Relaxed surfaces of TeMgSiO6 (P42nm)

Miller indices refer to the conventional cell with roughly a = 4.5 Å, c = 8.7 Å. A slab's termination, or an adsorbate's site, needn't be the most stable one. Unless it was free, the lattice is the bulk crystal's, which may come from another functional.

A (100) slab (6 Mg, 36 O, 6 Si and 6 Te atoms), relaxed in r2SCAN:
54
Lattice="4.4729 0 0 0 8.6985 0 0 0 27.396" pbc="T T F"
O 0.529 1.304 6.937
O 0.512 4.709 7.081
O 0.939 7.233 7.305
Mg 0.029 3.021 7.897
Te 0.107 0.01 8.141
Si 0.23 5.84 8.143
O 3.587 7.13 8.768
O 3.416 1.356 8.94
O 3.518 4.484 8.927
O 1.355 0.125 9.543
O 1.386 2.797 9.501
O 1.282 5.766 9.472
Si 2.255 1.436 10.339
Te 2.269 4.333 10.327
Mg 2.315 7.247 10.362
O 3.084 2.777 11.14
O 3.179 0.132 11.171
O 3.238 5.721 11.282
O 1.002 1.378 11.66
O 0.92 4.464 11.717
O 0.87 7.158 11.771
Te 0.038 0.001 12.585
Mg 0.03 2.898 12.575
Si 0.032 5.767 12.569
O 3.631 4.469 13.433
O 3.679 7.153 13.388
O 3.548 1.372 13.518
O 1.312 5.722 13.878
O 1.395 0.12 13.963
O 1.443 2.804 14.008
Si 2.268 1.417 14.827
Te 2.274 4.351 14.811
Mg 2.266 7.247 14.821
O 3.107 2.808 15.625
O 3.157 0.114 15.679
O 3.238 5.727 15.736
O 1.002 1.372 16.114
O 0.942 4.482 16.225
O 0.848 7.126 16.256
Mg 0.078 2.897 17.034
Si 0.019 5.785 17.057
Te 0.032 8.682 17.069
O 3.518 1.417 17.924
O 3.592 4.475 17.853
O 3.622 7.146 17.895
O 1.281 0.135 18.469
O 1.179 5.705 18.456
O 1.351 2.781 18.628
Si 2.466 1.491 19.253
Te 2.344 4.359 19.255
Mg 2.265 7.37 19.499
O 3.176 2.883 20.091
O 2.749 0.36 20.315
O 2.765 5.653 20.459

A (110) slab (8 Mg, 48 O, 8 Si and 8 Te atoms), relaxed in r2SCAN:
72
Lattice="6.3256 0 0 0 8.6985 0 0 0 26.4866" pbc="T T F"
O 0 5.718 7.065
O 0 0.244 7.183
O 0 2.87 7.162
Si 0 1.465 8.199
Mg 0 7.332 8.171
O 1.923 1.393 8.342
O 4.402 1.393 8.342
Te 0 4.406 8.306
O 2.006 4.562 8.384
O 4.319 4.562 8.384
Mg 3.163 2.963 8.525
O 2.02 7.146 8.461
O 4.305 7.146 8.461
Te 3.163 0.001 8.662
Si 3.163 5.775 8.754
O 0 2.803 9.492
O 0 0.119 9.678
O 0 5.713 9.793
O 3.163 5.756 10.423
O 3.163 0.096 10.511
O 3.163 2.816 10.54
Mg 0 2.892 11.511
O 1.359 1.386 11.642
O 4.967 1.386 11.642
O 1.24 4.455 11.629
O 5.085 4.455 11.629
Si 0 5.768 11.553
O 1.164 7.142 11.649
O 5.161 7.142 11.649
Te 0 8.697 11.57
Te 3.163 4.328 11.747
Si 3.163 1.435 11.755
Mg 3.163 7.246 11.816
O 3.163 2.796 12.895
O 3.163 0.145 12.955
O 3.163 5.696 13.06
O 0 5.696 13.426
O 0 0.145 13.532
O 0 2.796 13.592
Si 0 1.435 14.731
Te 0 4.328 14.74
Mg 0 7.246 14.671
O 1.804 1.386 14.844
O 4.521 1.386 14.844
O 1.999 7.142 14.838
O 4.327 7.142 14.838
O 1.922 4.455 14.857
O 4.403 4.455 14.857
Si 3.163 5.768 14.934
Te 3.163 8.697 14.917
Mg 3.163 2.892 14.976
O 0 2.816 15.947
O 0 0.096 15.975
O 0 5.756 16.064
O 3.163 5.713 16.694
O 3.163 0.119 16.808
O 3.163 2.803 16.994
Si 0 5.775 17.733
Te 0 0.001 17.825
Mg 0 2.963 17.961
O 1.142 7.146 18.026
O 5.183 7.146 18.026
O 1.24 1.393 18.145
O 5.086 1.393 18.145
O 1.156 4.562 18.103
O 5.169 4.562 18.103
Te 3.163 4.406 18.181
Si 3.163 1.465 18.288
Mg 3.163 7.332 18.316
O 3.163 0.244 19.303
O 3.163 2.87 19.324
O 3.163 5.718 19.422

A (211) slab (12 Mg, 72 O, 12 Si and 12 Te atoms), relaxed in r2SCAN with the first 43 atoms held:
108
Lattice="9.7812 0 0 4.0909 9.1268 0 0 0 27.0311" pbc="T T F"
O 13.497 8.495 11.248
O 3.154 3.665 11.251
O 8.606 8.663 11.547
Si 10.035 0.982 11.82
O 8.045 3.958 11.773
Si 7.189 5.546 11.82
O 6.434 7.161 11.908
O 5.695 2.464 12.073
O 11.325 7.406 12.343
O 10.585 2.632 12.372
Te 9.796 4.378 12.477
O 8.794 6.031 12.487
Te 6.951 8.941 12.477
O 8.485 1.251 12.665
O 3.903 6.324 13.008
O 3.595 1.496 13.1
Mg 2.594 3.222 13.127
Mg 9.53 7.785 13.127
O 1.109 0.198 13.201
O 11.451 5.028 13.197
O 6.561 5.196 13.496
O 5.999 0.491 13.722
Si 5.144 2.079 13.769
Si 12.08 6.642 13.769
O 4.389 3.694 13.857
O 7.74 8.123 14.023
O 9.28 3.939 14.293
O 12.631 8.291 14.321
Te 7.75 0.91 14.426
O 6.749 2.563 14.436
Te 4.905 5.474 14.426
O 10.531 6.911 14.614
O 1.858 2.857 14.958
O 5.64 7.155 15.05
O 9.406 1.56 15.147
Mg 7.484 4.318 15.076
Mg 4.639 8.881 15.076
O 3.154 5.857 15.15
O 4.515 1.728 15.446
Si 10.035 3.175 15.719
O 8.045 6.15 15.672
Si 7.189 7.738 15.719
O 2.344 0.226 15.807
O 5.649 7.381 7.199
O 7.625 2.229 7.488
O 8.553 6.457 7.539
O 6.432 4.875 7.892
O 1.054 0.445 8.345
Si 7.263 3.549 8.3
Si 4.62 8.041 8.351
Te 9.757 2.252 8.479
O 11.452 5.164 8.467
Te 7.01 6.653 8.459
O 12.792 8.088 8.673
O 8.796 3.942 8.825
O 7.847 8.511 9.049
O 3.97 4.105 9.099
Mg 9.662 5.674 9.06
Mg 2.685 1.067 9.236
O 1.734 2.827 9.216
O 5.409 7.172 9.516
O 6.552 3.011 9.692
O 10.123 7.478 9.715
O 4.52 1.475 9.837
Si 2.327 4.435 9.788
Si 9.193 8.961 10.013
O 7.749 5.953 10.114
O 9.286 1.704 10.307
O 6.767 0.376 10.441
O 2.895 6.111 10.426
Te 4.88 3.317 10.541
Te 11.878 7.829 10.47
O 10.545 4.728 10.736
O 1.887 0.667 11.043
Mg 7.494 2.118 11.206
O 5.646 4.963 11.184
Mg 4.648 6.665 11.243
O 5.731 4.641 15.953
O 7.231 0.493 16.222
O 10.581 4.797 16.319
O 8.789 8.246 16.316
Te 2.871 1.973 16.403
Te 9.767 6.573 16.425
O 8.461 3.442 16.574
Mg 2.624 5.416 17.028
O 3.896 8.487 16.958
O 10.859 2.433 17.139
O 3.612 3.713 17.115
O 11.491 7.145 17.069
Mg 5.393 0.755 17.155
O 6.544 7.422 17.378
Si 5.18 4.336 17.505
Si 12.06 8.679 17.74
O 5.882 2.661 17.755
O 3.585 1.26 17.923
O 4.395 5.758 17.934
Te 7.709 3.044 18.238
O 9.251 6.221 18.16
O 8.409 1.273 18.34
O 6.698 4.702 18.39
Te 4.916 7.73 18.5
O 10.592 8.949 18.49
Mg 10.247 1.881 18.947
Mg 7.51 6.492 18.855
O 12.888 7.893 19.106
O 1.357 0.256 19.155
O 8.985 3.451 19.478
O 5.868 6.894 19.859

A (210) slab (12 Mg, 72 O, 12 Si and 12 Te atoms), relaxed in r2SCAN with the first 46 atoms held:
108
Lattice="8.6985 0 0 0 10.0017 0 0 0 27.0157" pbc="T T F"
O 4.489 2.835 11.196
O 7.167 2.902 11.218
O 5.74 7.425 11.314
O 0.139 7.39 11.419
O 2.818 7.367 11.485
Te 0.017 4.001 11.584
Mg 2.917 4.001 11.584
Si 5.784 4.001 11.584
O 0.139 0.612 11.749
O 2.818 0.634 11.683
O 5.74 0.577 11.854
O 7.167 5.099 11.95
O 4.489 5.166 11.973
O 1.391 5.271 12.008
Si 1.435 7.001 12.584
Te 4.366 7.001 12.584
Mg 7.266 7.001 12.584
O 1.391 8.731 13.161
O 4.489 8.836 13.196
O 7.167 8.903 13.218
O 5.74 3.424 13.314
O 0.139 3.389 13.419
O 2.818 3.367 13.486
Te 0.017 0 13.584
Mg 2.917 0 13.584
Si 5.784 0 13.584
O 0.139 6.613 13.749
O 2.818 6.635 13.683
O 5.74 6.578 13.855
O 7.167 1.099 13.951
O 4.489 1.165 13.973
O 1.391 1.27 14.008
Si 1.435 3.001 14.585
Te 4.366 3.001 14.585
Mg 7.266 3.001 14.585
O 1.391 4.731 15.161
O 4.489 4.836 15.196
O 7.167 4.902 15.219
O 5.74 9.425 15.315
O 0.139 9.39 15.42
O 2.818 9.368 15.486
Te 0.017 6.001 15.585
Mg 2.917 6.001 15.585
Si 5.784 6.001 15.585
O 0.139 2.612 15.75
O 2.818 2.634 15.683
O 1.333 0.716 6.843
O 4.796 0.897 6.902
O 3.093 5.227 7.137
Mg 3.105 1.699 7.339
O 5.911 5.417 7.287
O 7.26 0.662 7.376
O 0.435 5.291 7.395
Te 0.064 1.775 7.613
O 7.245 3.001 7.648
Si 5.861 1.775 7.692
O 1.57 3.046 7.709
O 4.623 3.073 7.853
Si 1.75 4.718 8.015
Te 4.549 4.938 8.37
Mg 7.507 5.01 8.361
O 1.308 7.232 8.732
O 4.573 6.983 9.015
O 7.174 6.986 9.143
O 2.869 1.353 9.436
O 5.802 1.428 9.38
O 2.834 4.697 9.433
O 0.186 1.465 9.47
Mg 2.943 8.014 9.518
Si 5.776 7.916 9.715
Te 0.001 8.057 9.67
O 0.114 4.531 9.818
O 4.545 9.19 9.844
O 5.76 4.587 9.87
O 7.127 9.152 9.915
O 1.382 9.387 9.967
Te 4.375 1.018 10.576
Mg 7.287 1.045 10.634
Si 1.467 1.067 10.613
O 1.447 2.705 11.227
O 5.765 2.64 15.871
O 4.485 7.121 15.936
O 1.452 7.206 15.898
O 7.164 7.092 15.952
Si 1.443 8.744 16.638
Te 4.385 8.939 16.634
Mg 7.321 8.944 16.762
O 7.139 0.96 17.33
O 5.749 5.45 17.331
O 4.548 0.91 17.371
Si 5.783 2.052 17.43
O 0.161 5.384 17.383
Mg 2.928 1.992 17.646
Te 8.666 2.144 17.551
O 2.823 5.448 17.567
O 1.283 0.882 17.665
O 0.256 8.528 17.695
O 2.834 8.615 17.709
O 5.687 8.556 17.854
O 7.138 3.139 18.149
O 4.599 3.081 18.226
O 1.373 3.279 18.27
Te 4.42 4.972 18.648
Si 1.511 4.956 18.69
Mg 7.434 5.57 18.827
O 2.926 4.663 19.765
O 0.437 5.396 19.755
O 5.694 5.369 19.88
